Relaxed structures: monolayer GeSe on AuIn2(111)

The learned potential PET-MAD placed the sheet on the contact. DFT then relaxed the sheet and the contact's outer planes.

The sheet on a slab of the contact (Au36Ge26In72Se26), relaxed in r2SCAN+rVV10:
160
Lattice="-11.3049 4.6279 0 -3.7683 -18.5115 0 0 0 28.7158" pbc="T T F"
In -9.839 -14.912 6.985
In -5.443 -13.369 6.985
In -13.294 -11.827 6.985
In -8.897 -10.284 6.985
In -4.501 -8.742 6.985
In -12.352 -7.199 6.985
In -7.955 -5.656 6.985
In -3.559 -4.114 6.985
In -11.41 -2.571 6.985
In -7.013 -1.028 6.985
In -2.617 0.514 6.985
In -10.467 2.057 6.985
Au -7.223 -15.426 7.9
Au -2.826 -13.884 7.9
Au -10.677 -12.341 7.9
Au -6.28 -10.798 7.9
Au -1.884 -9.256 7.9
Au -9.735 -7.713 7.9
Au -5.338 -6.17 7.9
Au -0.942 -4.628 7.9
Au -8.793 -3.085 7.9
Au -4.396 -1.543 7.9
Au 0 0 7.9
Au -7.851 1.543 7.9
In -4.606 -15.94 8.789
In -12.456 -14.398 8.789
In -8.06 -12.855 8.789
In -3.664 -11.313 8.789
In -11.514 -9.77 8.789
In -7.118 -8.227 8.789
In -2.722 -6.685 8.789
In -10.572 -5.142 8.789
In -6.176 -3.599 8.789
In -1.78 -2.057 8.789
In -9.63 -0.514 8.789
In -5.234 1.028 8.789
In -7.223 -15.426 10.71
In -2.826 -13.884 10.71
In -10.677 -12.341 10.71
In -6.28 -10.798 10.71
In -1.884 -9.256 10.71
In -9.735 -7.713 10.71
In -5.338 -6.17 10.71
In -0.942 -4.628 10.71
In -8.793 -3.085 10.71
In -4.396 -1.543 10.71
In 0 0 10.71
In -7.851 1.543 10.71
Au -4.606 -15.94 11.662
Au -12.456 -14.398 11.662
Au -8.06 -12.855 11.662
Au -3.664 -11.313 11.662
Au -11.514 -9.77 11.662
Au -7.118 -8.227 11.662
Au -2.722 -6.685 11.662
Au -10.572 -5.142 11.662
Au -6.176 -3.599 11.662
Au -1.78 -2.057 11.662
Au -9.63 -0.514 11.662
Au -5.234 1.028 11.662
In -9.839 -14.912 12.547
In -5.443 -13.369 12.547
In -13.294 -11.827 12.547
In -8.897 -10.284 12.547
In -4.501 -8.742 12.547
In -12.352 -7.199 12.547
In -7.955 -5.656 12.547
In -3.559 -4.114 12.547
In -11.41 -2.571 12.547
In -7.013 -1.028 12.547
In -2.617 0.514 12.547
In -10.467 2.057 12.547
In -4.606 -15.94 14.52
In -12.456 -14.398 14.52
In -8.06 -12.855 14.52
In -3.664 -11.313 14.52
In -11.514 -9.77 14.52
In -7.118 -8.227 14.52
In -2.722 -6.685 14.52
In -10.572 -5.142 14.52
In -6.176 -3.599 14.52
In -1.78 -2.057 14.52
In -9.63 -0.514 14.52
In -5.234 1.028 14.52
Au -9.823 -14.92 15.335
Au -4.481 -8.728 15.346
Au -5.429 -13.349 15.369
Au -13.291 -11.829 15.411
Au -8.88 -10.306 15.369
Au -12.356 -7.203 15.366
Au -7.942 -5.669 15.429
Au -3.524 -4.093 15.352
Au -11.408 -2.581 15.353
Au -7.008 -1.03 15.387
Au -2.584 0.536 15.373
Au -10.464 2.045 15.386
In -7.199 -15.387 16.222
In -10.64 -12.387 16.187
In -9.734 -7.766 16.15
In -5.288 -6.135 16.197
In -8.792 -3.109 16.203
In -4.366 -1.496 16.188
In -7.814 1.535 16.22
In -2.827 -13.892 16.306
In -6.238 -10.766 16.258
In -13.17 -4.616 16.292
In -12.222 -0.02 16.299
In -11.293 4.586 16.328
Ge -11.877 -10.849 18.835
Ge -11.915 -6.149 18.829
Ge -8.091 -6.111 18.848
Ge -4.342 -15.532 18.915
Ge -8.091 -10.841 18.871
Ge -4.436 -10.835 18.866
Ge -11.885 -1.529 18.924
Ge -8.061 -1.508 18.914
Ge -8.066 2.984 18.873
Ge -8.049 -15.576 18.988
Se -13.781 -7.917 19.032
Se -9.997 -7.875 19.007
Se -2.492 -7.875 19.019
Ge -4.419 -6.185 18.952
Ge -4.34 -1.647 19.009
Ge -0.537 -1.613 18.973
Se -13.731 -12.61 19.132
Se -9.979 -12.607 19.056
Se -6.279 -7.922 19.094
Se -9.992 -3.258 19.056
Se -6.237 -3.316 19.099
Se -2.452 -3.343 19.108
Se -6.179 1.239 19.122
Se -6.195 -17.307 19.197
Se -6.249 -12.617 19.166
Se -9.971 1.272 19.153
Se -11.928 -5.567 21.335
Se -11.823 -14.897 21.432
Se -4.31 -14.877 21.384
Se -11.868 -10.229 21.351
Se -8.145 -10.207 21.407
Se -4.382 -10.177 21.36
Se -8.157 -5.552 21.397
Se -11.889 -0.966 21.428
Se -8.08 -14.883 21.483
Ge -13.745 -8.523 21.537
Ge -2.495 -8.48 21.533
Se -4.375 -5.55 21.464
Se -8.091 -0.968 21.465
Se -4.316 -0.996 21.51
Se -0.516 -1.009 21.461
Ge -13.698 -13.175 21.628
Ge -9.97 -13.2 21.611
Ge -6.198 -13.167 21.648
Ge -10.005 -8.526 21.563
Ge -6.275 -8.474 21.585
Ge -10.036 -3.859 21.572
Ge -2.467 -3.873 21.624
Ge -6.277 -3.837 21.606
Ge -9.987 0.746 21.647
Ge -6.205 0.73 21.647
Ge -2.414 0.693 21.69

The sheet on a slab of the contact (Au48Ge26In96Se26), relaxed in r2SCAN+rVV10:
196
Lattice="-11.3049 4.6279 0 -3.7683 -18.5115 0 0 0 32.5016" pbc="T T F"
In -4.606 -15.94 6.997
In -12.456 -14.398 6.997
In -8.06 -12.855 6.997
In -3.664 -11.313 6.997
In -11.514 -9.77 6.997
In -7.118 -8.227 6.997
In -2.722 -6.685 6.997
In -10.572 -5.142 6.997
In -6.176 -3.599 6.997
In -1.78 -2.057 6.997
In -9.63 -0.514 6.997
In -5.234 1.028 6.997
Au -9.839 -14.912 7.925
Au -5.443 -13.369 7.925
Au -13.294 -11.827 7.925
Au -8.897 -10.284 7.925
Au -4.501 -8.742 7.925
Au -12.352 -7.199 7.925
Au -7.955 -5.656 7.925
Au -3.559 -4.114 7.925
Au -11.41 -2.571 7.925
Au -7.013 -1.028 7.925
Au -2.617 0.514 7.925
Au -10.467 2.057 7.925
In -7.223 -15.426 8.828
In -2.826 -13.884 8.828
In -10.677 -12.341 8.828
In -6.28 -10.798 8.828
In -1.884 -9.256 8.828
In -9.735 -7.713 8.828
In -5.338 -6.17 8.828
In -0.942 -4.628 8.828
In -8.793 -3.085 8.828
In -4.396 -1.543 8.828
In 0 0 8.828
In -7.851 1.543 8.828
In -9.839 -14.912 10.736
In -5.443 -13.369 10.736
In -13.294 -11.827 10.736
In -8.897 -10.284 10.736
In -4.501 -8.742 10.736
In -12.352 -7.199 10.736
In -7.955 -5.656 10.736
In -3.559 -4.114 10.736
In -11.41 -2.571 10.736
In -7.013 -1.028 10.736
In -2.617 0.514 10.736
In -10.467 2.057 10.736
Au -7.223 -15.426 11.682
Au -2.826 -13.884 11.682
Au -10.677 -12.341 11.682
Au -6.28 -10.798 11.682
Au -1.884 -9.256 11.682
Au -9.735 -7.713 11.682
Au -5.338 -6.17 11.682
Au -0.942 -4.628 11.682
Au -8.793 -3.085 11.682
Au -4.396 -1.543 11.682
Au 0 0 11.682
Au -7.851 1.543 11.682
In -4.606 -15.94 12.581
In -12.456 -14.398 12.581
In -8.06 -12.855 12.581
In -3.664 -11.313 12.581
In -11.514 -9.77 12.581
In -7.118 -8.227 12.581
In -2.722 -6.685 12.581
In -10.572 -5.142 12.581
In -6.176 -3.599 12.581
In -1.78 -2.057 12.581
In -9.63 -0.514 12.581
In -5.234 1.028 12.581
In -7.223 -15.426 14.504
In -2.826 -13.884 14.504
In -10.677 -12.341 14.504
In -6.28 -10.798 14.504
In -1.884 -9.256 14.504
In -9.735 -7.713 14.504
In -5.338 -6.17 14.504
In -0.942 -4.628 14.504
In -8.793 -3.085 14.504
In -4.396 -1.543 14.504
In 0 0 14.504
In -7.851 1.543 14.504
Au -4.606 -15.94 15.422
Au -12.456 -14.398 15.422
Au -8.06 -12.855 15.422
Au -3.664 -11.313 15.422
Au -11.514 -9.77 15.422
Au -7.118 -8.227 15.422
Au -2.722 -6.685 15.422
Au -10.572 -5.142 15.422
Au -6.176 -3.599 15.422
Au -1.78 -2.057 15.422
Au -9.63 -0.514 15.422
Au -5.234 1.028 15.422
In -9.839 -14.912 16.305
In -5.443 -13.369 16.305
In -13.294 -11.827 16.305
In -8.897 -10.284 16.305
In -4.501 -8.742 16.305
In -12.352 -7.199 16.305
In -7.955 -5.656 16.305
In -3.559 -4.114 16.305
In -11.41 -2.571 16.305
In -7.013 -1.028 16.305
In -2.617 0.514 16.305
In -10.467 2.057 16.305
In -4.606 -15.94 18.269
In -12.456 -14.398 18.269
In -8.06 -12.855 18.269
In -3.664 -11.313 18.269
In -11.514 -9.77 18.269
In -7.118 -8.227 18.269
In -2.722 -6.685 18.269
In -10.572 -5.142 18.269
In -6.176 -3.599 18.269
In -1.78 -2.057 18.269
In -9.63 -0.514 18.269
In -5.234 1.028 18.269
Au -5.411 -13.348 19.1
Au -13.303 -11.84 19.093
Au -4.469 -8.716 19.119
Au -12.353 -7.212 19.128
Au -7.944 -5.657 19.09
Au -3.541 -4.087 19.121
Au -6.993 -1.045 19.112
Au -2.598 0.531 19.094
Au -10.475 2.047 19.12
Au -9.827 -14.927 19.181
Au -8.9 -10.285 19.156
Au -11.408 -2.576 19.16
In -10.689 -12.369 19.935
In -6.251 -10.745 19.936
In -8.752 -3.113 19.95
In -7.848 1.491 19.91
In -7.173 -15.39 19.956
In -14.104 -9.263 20.043
In -9.706 -7.714 19.98
In -5.317 -6.118 19.964
In -4.352 -1.497 20.026
In -15.058 -13.872 20.055
In -13.179 -4.664 20.071
In -0.95 -4.646 20.082
Ge -9.817 -15.335 22.576
Ge -13.608 -10.722 22.65
Ge -9.787 -6.194 22.636
Ge -6.031 -1.555 22.638
Ge -9.824 -1.543 22.599
Ge -2.375 -1.538 22.604
Ge -9.856 3.141 22.557
Ge -6.14 -15.376 22.686
Ge -2.256 -10.811 22.726
Ge -9.766 -10.678 22.666
Ge -2.278 -6.222 22.68
Se -4.209 -17.072 22.752
Se -7.966 -12.512 22.842
Se -4.176 -12.532 22.839
Se -11.699 -12.438 22.755
Ge -6.068 -10.843 22.755
Ge -6.003 -6.27 22.753
Se -7.927 -3.311 22.808
Se -11.721 1.376 22.793
Se -7.942 1.407 22.763
Se -4.222 1.38 22.839
Se -4.144 -7.995 22.937
Se -11.692 -7.922 22.895
Se -7.907 -7.947 22.869
Se -11.678 -3.3 22.9
Se -4.184 -3.326 22.935
Se -9.883 -14.759 25.138
Se -2.246 -5.574 25.149
Se -9.802 -0.935 25.116
Se -2.321 -0.874 25.089
Se -9.869 3.744 25.062
Se -6.102 -14.749 25.198
Se -13.617 -10.169 25.159
Se -9.819 -10.163 25.217
Se -6.043 -10.189 25.25
Se -2.24 -10.206 25.213
Se -9.774 -5.585 25.195
Se -6.022 -5.577 25.238
Se -6.077 -0.912 25.174
Ge -4.203 -17.685 25.261
Ge -11.744 -13.065 25.287
Ge -8.008 -13.041 25.345
Ge -11.677 0.78 25.295
Ge -7.937 0.767 25.321
Ge -4.212 0.827 25.33
Ge -4.19 -13.076 25.354
Ge -11.718 -8.454 25.39
Ge -7.936 -8.461 25.389
Ge -4.139 -8.504 25.43
Ge -11.653 -3.859 25.392
Ge -7.917 -3.887 25.355
Ge -4.137 -3.867 25.414
